Relaxed crystal structures

Mn2NiPtSb2 (P-4m2), relaxed in r2SCAN:
{"group": "P-4m2", "cell": {"a": 4.253, "c": 6.147}, "sites": [["Ni", "1a", 0, 0, 0], ["Pt", "1c", 0.5, 0.5, 0.5], ["Mn", "2g", 0, 0.5, 0.24], ["Sb", "2g", 0, 0.5, 0.767]]}

Mn4Pt3CuSb4 (P-43m), relaxed in r2SCAN:
{"group": "P-43m", "cell": {"a": 6.184}, "sites": [["Cu", "1a", 0, 0, 0], ["Pt", "3c", 0, 0.5, 0.5], ["Mn", "4e", 0.2498, 0.2498, 0.2498], ["Sb", "4e", 0.7545, 0.7545, 0.7545]]}

Mn3Ni2PtSb3 (P3m1), relaxed in r2SCAN:
{"group": "P3m1", "cell": {"a": 4.236, "c": 10.444}, "sites": [["Pt", "1a", 0, 0, 0], ["Mn", "1a", 0, 0, 0.2615], ["Sb", "1a", 0, 0, 0.7398], ["Ni", "1c", "2/3", "1/3", 0.3411], ["Mn", "1c", "2/3", "1/3", 0.584], ["Sb", "1c", "2/3", "1/3", 0.0995], ["Ni", "1b", "1/3", "2/3", 0.6628], ["Mn", "1b", "1/3", "2/3", 0.9051], ["Sb", "1b", "1/3", "2/3", 0.4188]]}

Mn2NiPtSb2 (Amm2), relaxed in r2SCAN:
{"group": "Amm2", "cell": {"a": 5.619, "b": 3.866, "c": 9.54}, "sites": [["Mn", "4c", 0.2422, 0, 0], ["Ni", "2a", 0, 0, 0.3745], ["Pt", "2b", 0.5, 0, 0.6349], ["Sb", "2a", 0, 0, 0.6838], ["Sb", "2b", 0.5, 0, 0.3367]]}
